Relaxed crystal structures

ThHf2N4 (Cmcm), relaxed in HSE06:
{"group": "Cmcm", "cell": {"a": 3.256, "b": 10.63, "c": 10.703}, "sites": [["Th", "4c", 0, 0.1094, 0.25], ["Hf", "8f", 0, 0.366, 0.0671], ["N", "4a", 0, 0, 0], ["N", "4c", 0, 0.4526, 0.25], ["N", "8f", 0, 0.2669, 0.6122]]}

ThHf2N4 (Pnma), relaxed in HSE06:
{"group": "Pnma", "cell": {"a": 9.804, "b": 3.28, "c": 11.444}, "sites": [["Th", "4c", 0.7551, 0.25, 0.6508], ["Hf", "4c", 0.4233, 0.25, 0.1112], ["Hf", "4c", 0.4252, 0.25, 0.6087], ["N", "4c", 0.2087, 0.25, 0.1744], ["N", "4c", 0.1267, 0.25, 0.4688], ["N", "4c", 0.524, 0.25, 0.784], ["N", "4c", 0.4206, 0.25, 0.4223]]}

ZrTi2N4 (Pnma), relaxed in HSE06:
{"group": "Pnma", "cell": {"a": 9.461, "b": 3.077, "c": 10.255}, "sites": [["Ti", "4c", 0.069, 0.25, 0.1289], ["Zr", "4c", 0.1183, 0.25, 0.5962], ["Ti", "4c", 0.22, 0.25, 0.867], ["N", "4c", 0.0142, 0.25, 0.7878], ["N", "4c", 0.2513, 0.25, 0.2203], ["N", "4c", 0.3538, 0.25, 0.4868], ["N", "4c", 0.3935, 0.25, 0.9593]]}
